Relaxed structures from a DFT study of these cases:
- the etch reaction CoCl2(s) + 2 pyridine(g) → CoCl2(py)2(g) (py = pyridine) of bulk CoCl2 (R-3m)
- a top Co atom (originally bonded to 5 Cl) carrying 1 py (py = pyridine) on CoCl2(10-14)
- a top Co atom (originally bonded to 5 Cl) carrying 2 py (py = pyridine) on CoCl2(10-14)
- the reaction Co(py)* + pyridine(g) → Co(py)2* (py = pyridine) at a top Co atom (originally bonded to 5 Cl) on CoCl2(10-14)
- the reaction Co(py)2* + 2 Cl* → Co vacancy + CoCl2(py)2(g) (py = pyridine) at a top Co atom (originally bonded to 5 Cl) on CoCl2(10-14)
- the reaction Co* + 2 Cl* → Co vacancy + CoCl2(g) at a top Co atom (originally bonded to 5 Cl) on CoCl2(10-14)
- the reaction Co* + 2 Cl* + 2 pyridine(g) → Co vacancy + CoCl2(py)2(g) (py = pyridine) at a top Co atom (originally bonded to 5 Cl) on CoCl2(10-14)

They can include metastable forms and reference structures, such as a clean host or a free molecule. Learned potentials proposed many of the starting structures, and made any amorphous part.

A slab (C10Cl48Co24H10N2, net moment 72 μB), relaxed in r2SCAN+rVV10 with the first 18 atoms held:
94
Lattice="12.6963 0 0 4.9352 11.6979 0 0 0 27.5" pbc="T T F"
Cl 12.586 0.162 6.004
Cl 2.826 2.115 6
Cl 5.766 4.064 6.002
Cl 8.706 6.013 6.003
Cl 11.646 7.96 6.004
Cl 14.584 9.909 6.005
Cl 7.898 0.851 6.411
Cl 10.836 2.801 6.411
Cl 13.774 4.753 6.413
Cl 4.016 6.702 6.414
Cl 6.955 8.65 6.414
Cl 9.894 10.598 6.411
Co 10.335 0.365 6.519
Co 13.272 2.317 6.518
Co 3.514 4.268 6.518
Co 6.454 6.216 6.52
Co 9.395 8.165 6.52
Co 12.332 10.114 6.519
Co 7.803 0.994 8.807
Co 10.731 2.968 8.805
Cl 8.336 3.366 8.848
Co 13.664 4.934 8.832
Co 6.834 8.808 8.83
Co 9.801 10.746 8.808
Cl 10.202 0.577 8.854
Cl 5.412 1.413 8.854
Cl 13.133 2.541 8.852
Cl 3.369 4.473 8.859
Cl 11.275 5.331 8.884
Cl 6.313 6.42 8.858
Co 3.906 6.856 8.867
Cl 14.234 7.262 8.945
Cl 9.253 8.369 8.853
Cl 4.457 9.193 8.932
Cl 12.204 10.313 8.853
Cl 7.421 11.161 8.874
Cl 7.734 1.096 11.236
Cl 10.65 3.055 11.232
Cl 9.77 10.846 11.244
Cl 0.089 0.032 11.295
Co 5.359 1.507 11.27
Co 8.264 3.451 11.261
Cl 5.859 3.895 11.331
Cl 13.573 5.002 11.279
Co 11.201 5.4 11.323
Cl 8.775 5.832 11.335
Cl 3.868 6.916 11.336
Cl 6.8 8.904 11.263
Co 7.394 11.232 11.31
Cl 2.972 1.954 11.352
Co 14.171 7.388 11.44
Cl 11.701 7.775 11.411
Co 4.355 9.311 11.411
Cl 14.728 9.661 11.457
Co 12.592 0.08 13.594
Cl 5.336 1.584 13.7
Co 2.861 2.013 13.694
Cl 8.18 3.524 13.679
Co 5.784 4.023 13.674
Co 8.736 5.994 13.669
Co 11.722 7.905 13.738
Cl 7.428 11.339 13.732
Cl 10.338 0.694 13.809
Cl 11.062 5.387 13.768
Cl 4.568 9.507 13.797
Cl 13.929 7.246 13.854
Cl 9.468 8.089 14.332
Cl 13.344 2.125 14.43
Cl 3.569 4.134 14.381
Cl 6.514 6.126 14.384
Cl 12.135 10.096 14.624
Co 13.964 11.267 15.227
N 8.265 1.148 16.248
H 10.097 2.107 16.247
H 14.166 8.494 16.154
H 6.352 0.381 16.256
N 15.248 10.234 16.362
C 6.953 1.243 16.515
C 9.055 2.199 16.528
C 15.108 8.907 16.487
H 11.555 0.173 16.607
C 16.408 10.799 16.744
C 6.389 2.39 17.05
H 3.284 7.025 16.985
C 3.431 8.097 16.958
C 8.569 3.367 17.085
H 5.32 2.431 17.209
C 4.765 10.059 17.242
C 7.208 3.472 17.338
H 9.246 4.189 17.272
C 4.63 8.68 17.334
H 5.688 10.557 17.51
H 6.791 4.389 17.735
H 5.458 8.069 17.673

A slab (C10Cl48Co24H10N2, net moment 72 μB), relaxed in r2SCAN+rVV10 with the first 18 atoms held:
94
Lattice="12.6963 0 0 4.9352 11.6979 0 0 0 27.5" pbc="T T F"
Cl 12.586 0.162 6.004
Cl 2.826 2.115 6
Cl 5.766 4.064 6.002
Cl 8.706 6.013 6.003
Cl 11.646 7.96 6.004
Cl 14.584 9.909 6.005
Cl 7.898 0.851 6.411
Cl 10.836 2.801 6.411
Cl 13.774 4.753 6.413
Cl 4.016 6.702 6.414
Cl 6.955 8.65 6.414
Cl 9.894 10.598 6.411
Co 10.335 0.365 6.519
Co 13.272 2.317 6.518
Co 3.514 4.268 6.518
Co 6.454 6.216 6.52
Co 9.395 8.165 6.52
Co 12.332 10.114 6.519
Co 7.803 0.995 8.807
Co 10.731 2.967 8.804
Cl 8.336 3.366 8.848
Co 13.665 4.934 8.832
Co 6.834 8.809 8.83
Co 9.801 10.746 8.809
Cl 10.202 0.577 8.854
Cl 5.412 1.413 8.854
Cl 13.133 2.541 8.852
Cl 3.371 4.473 8.858
Cl 11.275 5.331 8.884
Cl 6.312 6.421 8.858
Co 3.906 6.857 8.867
Cl 14.235 7.263 8.946
Cl 9.252 8.37 8.854
Cl 4.456 9.193 8.933
Cl 12.203 10.314 8.853
Cl 7.42 11.161 8.877
Cl 7.735 1.098 11.237
Cl 10.648 3.052 11.23
Cl 9.772 10.847 11.245
Cl 0.089 0.034 11.297
Co 5.36 1.508 11.27
Co 8.264 3.453 11.26
Cl 5.861 3.897 11.329
Cl 13.575 5.001 11.277
Co 11.202 5.396 11.322
Cl 8.778 5.831 11.336
Cl 3.868 6.917 11.337
Cl 6.798 8.905 11.265
Co 7.395 11.233 11.313
Cl 2.973 1.954 11.351
Co 14.172 7.388 11.442
Cl 11.701 7.773 11.412
Co 4.355 9.311 11.413
Cl 14.728 9.662 11.458
Co 12.582 0.085 13.594
Cl 5.337 1.588 13.701
Co 2.859 2.011 13.693
Cl 8.178 3.526 13.683
Co 5.776 4.025 13.672
Co 8.731 5.981 13.672
Co 11.72 7.893 13.737
Cl 7.432 11.339 13.734
Cl 10.332 0.708 13.82
Cl 11.066 5.378 13.762
Cl 4.564 9.514 13.8
Cl 13.929 7.238 13.85
Cl 9.47 8.071 14.342
Cl 13.343 2.124 14.429
Cl 3.563 4.133 14.378
Cl 6.505 6.127 14.379
Cl 12.126 10.086 14.623
Co 13.949 11.266 15.217
H 14.172 8.485 16.131
N 8.224 1.128 16.249
H 10.039 2.118 16.246
H 6.325 0.328 16.264
N 15.232 10.237 16.357
C 6.913 1.197 16.527
C 8.997 2.19 16.535
C 15.107 8.907 16.47
H 11.516 0.19 16.626
C 16.382 10.812 16.749
H 3.307 7.031 16.949
C 3.44 8.105 16.935
C 6.332 2.328 17.078
C 8.494 3.343 17.107
H 5.263 2.348 17.245
C 4.747 10.081 17.244
H 9.158 4.176 17.298
C 4.631 8.699 17.319
C 7.133 3.421 17.371
H 5.662 10.589 17.519
H 5.466 8.096 17.651
H 6.703 4.326 17.781

A slab (C10Cl48Co24H10N2, net moment 72 μB), relaxed in r2SCAN+rVV10 with the first 18 atoms held:
94
Lattice="12.6963 0 0 4.9352 11.6979 0 0 0 27.5" pbc="T T F"
Cl 12.586 0.162 6.004
Cl 2.826 2.115 6
Cl 5.766 4.064 6.002
Cl 8.706 6.013 6.003
Cl 11.646 7.96 6.004
Cl 14.584 9.909 6.005
Cl 7.898 0.851 6.411
Cl 10.836 2.801 6.411
Cl 13.774 4.753 6.413
Cl 4.016 6.702 6.414
Cl 6.955 8.65 6.414
Cl 9.894 10.598 6.411
Co 10.335 0.365 6.519
Co 13.272 2.317 6.518
Co 3.514 4.268 6.518
Co 6.454 6.216 6.52
Co 9.395 8.165 6.52
Co 12.332 10.114 6.519
Co 7.803 0.993 8.806
Cl 5.409 1.422 8.846
Co 10.738 2.942 8.808
Co 13.676 4.925 8.829
Co 6.83 8.821 8.835
Co 9.781 10.76 8.804
Cl 10.203 0.561 8.853
Cl 13.141 2.525 8.852
Cl 8.347 3.359 8.852
Cl 3.382 4.476 8.856
Cl 11.282 5.297 8.876
Cl 6.32 6.429 8.86
Co 3.917 6.862 8.868
Cl 14.247 7.264 8.934
Cl 9.241 8.381 8.853
Cl 4.463 9.202 8.95
Cl 12.191 10.318 8.853
Cl 7.39 11.176 8.888
Cl 7.736 1.094 11.233
Cl 10.658 3.007 11.243
Cl 9.737 10.866 11.229
Co 5.359 1.522 11.256
Cl 2.966 1.972 11.337
Co 8.281 3.442 11.267
Cl 5.884 3.909 11.325
Cl 13.605 4.99 11.262
Co 11.229 5.344 11.314
Cl 3.877 6.92 11.338
Cl 11.69 7.723 11.296
Cl 6.8 8.929 11.283
Co 7.362 11.266 11.331
Cl 0.04 0.038 11.42
Cl 8.801 5.815 11.352
Co 14.18 7.401 11.415
Co 4.369 9.31 11.447
Cl 14.756 9.679 11.461
Co 11.724 7.921 13.594
Co 12.6 0.069 13.743
Cl 5.332 1.627 13.672
Co 2.846 2.065 13.672
Cl 8.222 3.493 13.695
Co 5.805 4.031 13.667
Cl 11.12 5.356 13.732
Co 8.792 5.94 13.693
Cl 13.917 7.281 13.801
Cl 12.021 10.241 13.805
Cl 7.434 11.383 13.767
Cl 4.586 9.48 13.859
Cl 13.331 2.202 14.347
Cl 3.589 4.166 14.389
Cl 6.563 6.115 14.376
Cl 9.552 8.017 14.44
Cl 10.438 0.553 14.681
Co 13.563 11.022 15.219
N 7.461 0.63 16.248
H 8.891 2.114 16.246
H 16.047 9.779 16.181
H 10.82 10.989 16.265
N 14.022 9.442 16.351
C 6.19 0.295 16.533
C 7.864 1.884 16.501
C 15.3 9.067 16.503
H 12.03 8.92 16.566
C 13.051 8.589 16.721
C 7.011 2.845 17.019
H 4 7.548 17.04
C 15.65 7.819 16.988
C 5.289 1.191 17.077
H 7.372 3.855 17.163
C 13.323 7.335 17.23
H 4.273 0.874 17.269
C 5.701 2.496 17.312
C 14.648 6.933 17.348
H 12.505 6.674 17.485
H 5.006 3.233 17.695
H 14.889 5.936 17.695

A slab (C10Cl48Co24H10N2, net moment 72 μB), relaxed in r2SCAN+rVV10 with the first 18 atoms held:
94
Lattice="12.6963 0 0 4.9352 11.6979 0 0 0 27.5" pbc="T T F"
Cl 12.586 0.162 6.004
Cl 2.826 2.115 6
Cl 5.766 4.064 6.002
Cl 8.706 6.013 6.003
Cl 11.646 7.96 6.004
Cl 14.584 9.909 6.005
Cl 7.898 0.851 6.411
Cl 10.836 2.801 6.411
Cl 13.774 4.753 6.413
Cl 4.016 6.702 6.414
Cl 6.955 8.65 6.414
Cl 9.894 10.598 6.411
Co 10.335 0.365 6.519
Co 13.272 2.317 6.518
Co 3.514 4.268 6.518
Co 6.454 6.216 6.52
Co 9.395 8.165 6.52
Co 12.332 10.114 6.519
Co 7.803 0.994 8.807
Co 10.731 2.966 8.804
Cl 8.335 3.364 8.848
Co 13.665 4.933 8.833
Co 6.833 8.809 8.83
Co 9.801 10.745 8.809
Cl 10.204 0.576 8.854
Cl 5.41 1.411 8.853
Cl 13.134 2.541 8.852
Cl 3.371 4.473 8.859
Cl 11.275 5.329 8.885
Cl 6.313 6.42 8.858
Co 3.906 6.855 8.868
Cl 14.234 7.262 8.945
Cl 9.252 8.37 8.854
Cl 4.455 9.192 8.933
Cl 12.205 10.314 8.853
Cl 7.418 11.161 8.875
Cl 7.736 1.095 11.235
Cl 10.647 3.05 11.229
Cl 9.771 10.846 11.243
Cl 0.087 0.03 11.298
Co 5.357 1.505 11.269
Co 8.262 3.449 11.259
Cl 5.857 3.892 11.327
Cl 13.575 5.001 11.279
Co 11.203 5.393 11.325
Cl 8.776 5.829 11.334
Cl 3.866 6.917 11.337
Cl 6.798 8.903 11.264
Co 7.393 11.232 11.31
Cl 2.969 1.952 11.352
Co 14.17 7.39 11.441
Cl 11.7 7.773 11.406
Co 4.355 9.31 11.415
Cl 14.727 9.662 11.458
Co 12.598 0.082 13.598
Cl 5.335 1.584 13.697
Co 2.868 2.014 13.694
Cl 8.176 3.522 13.681
Co 5.789 4.03 13.67
Co 8.743 5.992 13.667
Co 11.727 7.915 13.727
Cl 7.427 11.337 13.73
Cl 10.349 0.714 13.822
Cl 11.063 5.376 13.765
Cl 4.561 9.51 13.801
Cl 13.927 7.244 13.851
Cl 9.48 8.083 14.337
Cl 13.355 2.128 14.433
Cl 3.577 4.137 14.381
Cl 6.519 6.135 14.375
Cl 12.13 10.111 14.593
Co 13.954 11.278 15.21
H 6.331 0.356 16.248
N 8.236 1.143 16.242
H 10.059 2.119 16.248
H 14.116 8.506 16.151
N 15.22 10.233 16.355
C 6.924 1.222 16.514
C 9.016 2.198 16.532
C 15.062 8.908 16.486
H 11.546 0.157 16.601
C 16.384 10.784 16.742
H 3.211 7.018 16.999
C 16.068 8.087 16.968
C 6.35 2.357 17.061
C 8.519 3.355 17.101
H 5.28 2.385 17.224
C 4.73 10.034 17.249
H 9.188 4.183 17.295
C 4.576 8.656 17.346
C 7.158 3.444 17.359
H 5.657 10.522 17.518
H 5.394 8.037 17.693
H 6.732 4.353 17.765

A molecule (C10Cl2CoH10N2, net moment 3 μB), relaxed in r2SCAN+rVV10:
25
C10Cl2CoH10N2
Co -1.01 0.655 1.342
Cl -3.185 0.485 1.075
Cl 0.092 1.519 3.037
N -0.315 -1.239 1.179
C -1.037 -2.179 0.549
C -0.593 -3.483 0.412
C 0.64 -3.833 0.945
C 1.382 -2.863 1.604
C 0.873 -1.58 1.702
H -2 -1.853 0.173
H -1.211 -4.207 -0.101
H 1.013 -4.845 0.853
H 2.344 -3.091 2.044
H 1.397 -0.787 2.223
N -0.361 1.679 -0.279
C -1.104 1.733 -1.396
C -0.69 2.417 -2.526
C 0.534 3.071 -2.506
C 1.298 3.022 -1.348
C 0.818 2.319 -0.257
H -2.058 1.222 -1.346
H -1.324 2.435 -3.402
H 0.883 3.614 -3.375
H 2.253 3.525 -1.282
H 1.36 2.264 0.68

A molecule (C10Cl2CoH10N2, net moment 1 μB), relaxed in r2SCAN+rVV10:
25
C10Cl2CoH10N2
Co 0 -0.001 -0.002
Cl 0.628 0.378 -2.053
Cl -0.631 -0.381 2.049
N -1.667 0.882 -0.35
C -2.439 0.507 -1.382
C -3.653 1.112 -1.654
C -4.082 2.159 -0.852
C -3.277 2.554 0.206
C -2.087 1.888 0.434
H -2.048 -0.29 -1.999
H -4.242 0.764 -2.492
H -5.023 2.657 -1.047
H -3.563 3.366 0.862
H -1.443 2.137 1.265
N 1.667 -0.882 0.348
C 1.693 -2.124 0.858
C 2.877 -2.794 1.112
C 4.082 -2.158 0.855
C 4.054 -0.871 0.339
C 2.834 -0.271 0.087
H 0.73 -2.565 1.073
H 2.841 -3.798 1.513
H 5.023 -2.655 1.052
H 4.965 -0.329 0.122
H 2.762 0.717 -0.345
